Relaxed structures from a DFT study of CH3C(CH)NCCH3 adsorbed on Si-terminated CoSi2(111)

They can include metastable forms and reference structures, such as a clean host or a free molecule. Learned potentials proposed many of the starting structures, and made any amorphous part.

A slab (C5Co36H7NSi72), relaxed in rev-vdW-DF2 with the first 54 atoms held:
121
Lattice="11.3475 0 0 -5.6737 9.8272 0 0 0 27.5" pbc="T T F"
Si 0 2.184 6
Si 3.783 2.184 6
Si 7.565 2.184 6
Si -1.891 5.46 6
Si 1.891 5.46 6
Si 5.674 5.46 6
Si -3.782 8.735 6
Si 0 8.735 6
Si 3.783 8.735 6
Co 1.891 1.092 6.772
Co 5.674 1.092 6.772
Co 9.456 1.092 6.772
Co 0 4.368 6.772
Co 3.783 4.368 6.772
Co 7.565 4.368 6.772
Co -1.891 7.643 6.772
Co 1.891 7.643 6.772
Co 5.674 7.643 6.772
Si 0 0 7.544
Si 3.783 0 7.544
Si 7.565 0 7.544
Si -1.891 3.276 7.544
Si 1.891 3.276 7.544
Si 5.674 3.276 7.544
Si -3.783 6.552 7.544
Si 0 6.552 7.544
Si 3.783 6.552 7.544
Si 1.891 1.092 9.088
Si 5.674 1.092 9.088
Si 9.456 1.092 9.088
Si 0 4.368 9.088
Si 3.783 4.368 9.088
Si 7.565 4.368 9.088
Si -1.891 7.643 9.088
Si 1.891 7.643 9.088
Si 5.674 7.643 9.088
Co 0 0 9.861
Co 3.783 0 9.861
Co 7.565 0 9.861
Co -1.891 3.276 9.861
Co 1.891 3.276 9.861
Co 5.674 3.276 9.861
Co -3.783 6.552 9.861
Co 0 6.552 9.861
Co 3.783 6.552 9.861
Si 0 2.184 10.633
Si 3.783 2.184 10.633
Si 7.565 2.184 10.633
Si -1.891 5.46 10.633
Si 1.891 5.46 10.633
Si 5.674 5.46 10.633
Si -3.782 8.735 10.633
Si 0 8.735 10.633
Si 3.783 8.735 10.633
Si -1.857 3.25 12.193
Si 1.938 3.255 12.198
Si 5.699 3.252 12.193
Si -3.757 6.54 12.189
Si 0.037 6.534 12.193
Si 3.807 6.545 12.186
Si -5.656 9.811 12.181
Si -1.86 9.809 12.194
Si 1.918 9.805 12.189
Co 0.046 2.17 12.941
Co 7.583 2.163 12.938
Co -1.867 5.446 12.924
Co 1.924 5.446 12.941
Co 5.695 5.443 12.928
Co -3.76 8.728 12.937
Co 0.024 8.717 12.937
Co 3.823 2.153 12.955
Co 3.798 8.721 12.966
Si 1.918 1.073 13.731
Si 5.712 1.064 13.745
Si 9.485 1.09 13.708
Si 3.809 4.348 13.704
Si 0.025 4.357 13.71
Si 7.585 4.352 13.696
Si -1.874 7.635 13.707
Si 5.69 7.633 13.689
Si 1.905 7.629 13.752
Si 1.926 5.439 15.246
Si 5.706 5.447 15.231
Si -1.883 5.467 15.22
Si -3.765 8.716 15.246
Si 0.007 8.7 15.249
Si 3.831 2.137 15.275
Si 0.054 2.169 15.258
Si 7.602 2.182 15.259
Si 3.777 8.752 15.265
Co 9.496 1.202 16.042
Co 3.816 4.345 16.004
Co 0.036 4.365 16.02
Co 7.57 4.371 16.003
Co -1.892 7.639 16.02
Co 5.657 7.648 15.977
Co 5.758 1.042 16.074
Co 1.902 1.058 16.052
Co 1.826 7.597 16.11
Si -1.88 3.374 16.642
Si 1.919 3.26 16.674
Si 5.69 3.26 16.701
Si -0.071 6.508 16.697
Si 3.82 6.52 16.697
Si 7.545 6.559 16.673
Si -1.869 9.826 16.717
Si 1.995 9.771 16.753
Si 5.687 9.784 16.834
C 9.932 0.604 17.956
C 2.544 7.208 17.988
N 3.15 9.481 18.151
H 2.218 6.355 18.604
C 3.219 8.259 18.694
H -0.323 2.225 18.881
C 10.214 1.52 19.124
H 9.317 2.104 19.398
H 5.136 8.256 19.627
C 4.091 8.003 19.881
H 10.526 0.951 20.017
H 4.057 6.945 20.168
H 3.794 8.628 20.736

A slab (C5Co36H7NSi72), relaxed in rev-vdW-DF2 with the first 54 atoms held:
121
Lattice="11.3475 0 0 -5.6737 9.8272 0 0 0 27.5" pbc="T T F"
Si 0 2.184 6
Si 3.783 2.184 6
Si 7.565 2.184 6
Si -1.891 5.46 6
Si 1.891 5.46 6
Si 5.674 5.46 6
Si -3.782 8.735 6
Si 0 8.735 6
Si 3.783 8.735 6
Co 1.891 1.092 6.772
Co 5.674 1.092 6.772
Co 9.456 1.092 6.772
Co 0 4.368 6.772
Co 3.783 4.368 6.772
Co 7.565 4.368 6.772
Co -1.891 7.643 6.772
Co 1.891 7.643 6.772
Co 5.674 7.643 6.772
Si 0 0 7.544
Si 3.783 0 7.544
Si 7.565 0 7.544
Si -1.891 3.276 7.544
Si 1.891 3.276 7.544
Si 5.674 3.276 7.544
Si -3.783 6.552 7.544
Si 0 6.552 7.544
Si 3.783 6.552 7.544
Si 1.891 1.092 9.088
Si 5.674 1.092 9.088
Si 9.456 1.092 9.088
Si 0 4.368 9.088
Si 3.783 4.368 9.088
Si 7.565 4.368 9.088
Si -1.891 7.643 9.088
Si 1.891 7.643 9.088
Si 5.674 7.643 9.088
Co 0 0 9.861
Co 3.783 0 9.861
Co 7.565 0 9.861
Co -1.891 3.276 9.861
Co 1.891 3.276 9.861
Co 5.674 3.276 9.861
Co -3.783 6.552 9.861
Co 0 6.552 9.861
Co 3.783 6.552 9.861
Si 0 2.184 10.633
Si 3.783 2.184 10.633
Si 7.565 2.184 10.633
Si -1.891 5.46 10.633
Si 1.891 5.46 10.633
Si 5.674 5.46 10.633
Si -3.782 8.735 10.633
Si 0 8.735 10.633
Si 3.783 8.735 10.633
Si -1.878 3.282 12.19
Si 1.914 3.253 12.184
Si 5.696 3.258 12.187
Si -3.753 6.539 12.196
Si 0.02 6.539 12.179
Si 3.808 6.535 12.187
Si -5.638 9.794 12.188
Si -1.864 9.799 12.184
Si 1.905 9.805 12.194
Co 0.005 2.16 12.903
Co 3.807 2.164 12.947
Co 7.585 2.174 12.937
Co 1.915 5.439 12.939
Co 5.693 5.442 12.939
Co 3.812 8.72 12.933
Co -1.871 5.468 12.97
Co -3.75 8.71 12.964
Co 0.014 8.709 12.977
Si 1.903 1.082 13.656
Si 5.69 1.075 13.696
Si 9.465 1.077 13.696
Si 0.016 4.35 13.665
Si 3.808 4.351 13.692
Si 7.584 4.36 13.713
Si 1.912 7.626 13.679
Si 5.697 7.628 13.711
Si -1.876 7.641 13.791
Si -0.019 2.165 15.198
Si 7.581 2.178 15.246
Si 1.937 5.422 15.24
Si 5.69 5.446 15.244
Si 3.807 8.721 15.24
Si 3.791 2.177 15.264
Si -1.87 5.487 15.289
Si -3.736 8.73 15.294
Si -0.005 8.706 15.298
Co 1.856 1.107 15.921
Co 0.006 4.32 15.944
Co 5.69 1.081 15.987
Co 9.46 1.077 16.008
Co 3.812 4.356 16.009
Co 7.594 4.361 16.024
Co 1.921 7.625 15.964
Co 5.697 7.643 16.021
Co -1.887 7.665 16.187
Si 1.889 3.269 16.625
Si 0.114 6.436 16.638
Si 1.906 9.818 16.633
Si 11.34 0.008 16.655
Si 3.743 0.119 16.734
Si -1.875 3.249 16.655
Si 5.697 3.268 16.673
Si 3.804 6.548 16.664
Si 7.507 6.506 16.67
N -1.447 7.638 18.14
C -0.38 6.918 18.383
C -2.247 9.782 18.576
C -2.073 8.54 19.068
H 3.027 0.761 19.196
H 1.322 6.307 19.5
C 0.341 6.768 19.68
H 0.495 7.743 20.169
H -3.045 7.076 20.295
H -0.217 6.12 20.375
C -2.5 8.027 20.41
H -3.168 8.754 20.888
H -1.655 7.839 21.088

A slab (C5Co36H7NSi72), relaxed in rev-vdW-DF2 with the first 54 atoms held:
121
Lattice="11.3475 0 0 -5.6737 9.8272 0 0 0 27.5" pbc="T T F"
Si 0 2.184 6
Si 3.783 2.184 6
Si 7.565 2.184 6
Si -1.891 5.46 6
Si 1.891 5.46 6
Si 5.674 5.46 6
Si -3.782 8.735 6
Si 0 8.735 6
Si 3.783 8.735 6
Co 1.891 1.092 6.772
Co 5.674 1.092 6.772
Co 9.456 1.092 6.772
Co 0 4.368 6.772
Co 3.783 4.368 6.772
Co 7.565 4.368 6.772
Co -1.891 7.643 6.772
Co 1.891 7.643 6.772
Co 5.674 7.643 6.772
Si 0 0 7.544
Si 3.783 0 7.544
Si 7.565 0 7.544
Si -1.891 3.276 7.544
Si 1.891 3.276 7.544
Si 5.674 3.276 7.544
Si -3.783 6.552 7.544
Si 0 6.552 7.544
Si 3.783 6.552 7.544
Si 1.891 1.092 9.088
Si 5.674 1.092 9.088
Si 9.456 1.092 9.088
Si 0 4.368 9.088
Si 3.783 4.368 9.088
Si 7.565 4.368 9.088
Si -1.891 7.643 9.088
Si 1.891 7.643 9.088
Si 5.674 7.643 9.088
Co 0 0 9.861
Co 3.783 0 9.861
Co 7.565 0 9.861
Co -1.891 3.276 9.861
Co 1.891 3.276 9.861
Co 5.674 3.276 9.861
Co -3.783 6.552 9.861
Co 0 6.552 9.861
Co 3.783 6.552 9.861
Si 0 2.184 10.633
Si 3.783 2.184 10.633
Si 7.565 2.184 10.633
Si -1.891 5.46 10.633
Si 1.891 5.46 10.633
Si 5.674 5.46 10.633
Si -3.782 8.735 10.633
Si 0 8.735 10.633
Si 3.783 8.735 10.633
Si -1.875 3.282 12.19
Si 1.912 3.255 12.187
Si 5.697 3.257 12.189
Si -3.761 6.539 12.188
Si 0.022 6.546 12.184
Si 3.808 6.536 12.189
Si -5.65 9.799 12.19
Si -1.864 9.806 12.181
Si 1.922 9.813 12.195
Co 0.005 2.163 12.923
Co 7.591 2.179 12.937
Co 1.911 5.444 12.936
Co 5.695 5.444 12.943
Co -3.759 8.715 12.947
Co 0.032 8.727 12.944
Co 3.812 8.713 12.947
Co 3.803 2.164 12.954
Co -1.875 5.47 12.959
Si 1.899 1.078 13.669
Si 5.694 1.082 13.713
Si 9.464 1.071 13.71
Si 0.012 4.354 13.665
Si 3.801 4.358 13.7
Si 7.585 4.361 13.715
Si 1.907 7.625 13.709
Si 5.703 7.627 13.731
Si -1.862 7.658 13.742
Si -0.031 2.163 15.225
Si 7.575 2.185 15.249
Si 1.931 5.419 15.236
Si 5.668 5.43 15.245
Si 3.793 2.171 15.276
Si -1.88 5.492 15.258
Si -3.747 8.73 15.251
Si 0.052 8.731 15.252
Si 3.803 8.686 15.262
Co 1.845 1.1 15.938
Co -0.007 4.334 15.947
Co 5.701 1.09 16.02
Co 9.443 1.057 16.017
Co 3.8 4.348 16.018
Co 7.591 4.38 16.026
Co 1.896 7.584 16.017
Co 5.747 7.606 16.052
Co -1.832 7.754 16.078
Si 1.872 3.271 16.625
Si 5.646 9.807 16.647
Si 3.777 0.125 16.73
Si 5.703 3.266 16.688
Si 9.456 3.251 16.662
Si 0.005 6.436 16.698
Si 3.809 6.548 16.699
Si 1.894 9.793 16.681
Si -3.736 6.507 16.765
C -1.096 7.22 18.006
N -2.496 7.331 17.957
C -2.709 9.689 18.412
C -3.033 8.426 18.77
H -0.102 8.986 18.847
H 2.652 0.694 19.049
C -0.348 7.941 19.106
H 0.602 7.422 19.294
H 6.569 7.458 19.534
C -3.885 7.986 19.913
H -0.936 7.964 20.035
H -4.219 8.847 20.505
H -3.349 7.28 20.57

A slab (C5Co36H7NSi72), relaxed in rev-vdW-DF2 with the first 54 atoms held:
121
Lattice="11.3475 0 0 -5.6737 9.8272 0 0 0 27.5" pbc="T T F"
Si 0 2.184 6
Si 3.783 2.184 6
Si 7.565 2.184 6
Si -1.891 5.46 6
Si 1.891 5.46 6
Si 5.674 5.46 6
Si -3.782 8.735 6
Si 0 8.735 6
Si 3.783 8.735 6
Co 1.891 1.092 6.772
Co 5.674 1.092 6.772
Co 9.456 1.092 6.772
Co 0 4.368 6.772
Co 3.783 4.368 6.772
Co 7.565 4.368 6.772
Co -1.891 7.643 6.772
Co 1.891 7.643 6.772
Co 5.674 7.643 6.772
Si 0 0 7.544
Si 3.783 0 7.544
Si 7.565 0 7.544
Si -1.891 3.276 7.544
Si 1.891 3.276 7.544
Si 5.674 3.276 7.544
Si -3.783 6.552 7.544
Si 0 6.552 7.544
Si 3.783 6.552 7.544
Si 1.891 1.092 9.088
Si 5.674 1.092 9.088
Si 9.456 1.092 9.088
Si 0 4.368 9.088
Si 3.783 4.368 9.088
Si 7.565 4.368 9.088
Si -1.891 7.643 9.088
Si 1.891 7.643 9.088
Si 5.674 7.643 9.088
Co 0 0 9.861
Co 3.783 0 9.861
Co 7.565 0 9.861
Co -1.891 3.276 9.861
Co 1.891 3.276 9.861
Co 5.674 3.276 9.861
Co -3.783 6.552 9.861
Co 0 6.552 9.861
Co 3.783 6.552 9.861
Si 0 2.184 10.633
Si 3.783 2.184 10.633
Si 7.565 2.184 10.633
Si -1.891 5.46 10.633
Si 1.891 5.46 10.633
Si 5.674 5.46 10.633
Si -3.782 8.735 10.633
Si 0 8.735 10.633
Si 3.783 8.735 10.633
Si -1.863 3.259 12.187
Si 1.916 3.268 12.181
Si 5.698 3.261 12.19
Si -3.752 6.548 12.183
Si 0.037 6.537 12.193
Si 3.805 6.535 12.183
Si -5.656 9.803 12.195
Si -1.849 9.811 12.194
Si 1.924 9.803 12.195
Co 0.019 2.163 12.94
Co 3.807 2.166 12.944
Co 7.591 2.168 12.934
Co -1.871 5.452 12.918
Co 5.705 5.456 12.926
Co -3.748 8.73 12.927
Co 1.918 5.456 12.967
Co 0.04 8.715 12.954
Co 3.795 8.706 12.971
Si 1.91 1.089 13.704
Si 5.697 1.079 13.711
Si 9.473 1.073 13.715
Si 0.02 4.359 13.681
Si 3.811 4.36 13.681
Si 7.592 4.355 13.691
Si -1.867 7.634 13.704
Si 5.702 7.636 13.694
Si 1.911 7.628 13.789
Si 7.588 2.178 15.241
Si 5.745 5.446 15.222
Si -1.882 5.455 15.219
Si -3.757 8.745 15.233
Si -0.003 2.169 15.256
Si 3.791 2.195 15.271
Si 1.937 5.448 15.29
Si 0.043 8.713 15.273
Si 3.794 8.688 15.294
Co 1.903 1.11 16.006
Co 5.678 1.08 16.016
Co 9.465 1.062 16.025
Co 0.009 4.361 15.959
Co 3.855 4.382 15.96
Co 7.607 4.359 16.001
Co -1.878 7.649 16.009
Co 5.718 7.637 15.987
Co 1.885 7.631 16.188
Si 5.718 3.275 16.641
Si -0.059 6.508 16.645
Si 3.772 0.001 16.669
Si 7.558 0.052 16.682
Si -1.867 3.268 16.68
Si 1.897 3.302 16.723
Si -3.755 6.545 16.681
Si -5.643 9.824 16.66
Si 3.92 6.506 16.759
C 2.775 7.118 18.062
C 2.49 3.876 18.451
H 3.039 8.064 18.555
H 3.784 2.164 18.731
C 1.966 6.267 18.926
N 2.086 4.98 18.99
C 3.281 2.938 19.328
H 0.564 7.809 19.495
H 4.021 3.487 19.928
C 1.049 6.924 19.93
H 2.584 2.433 20.017
H 0.286 6.22 20.287
H 1.646 7.257 20.795
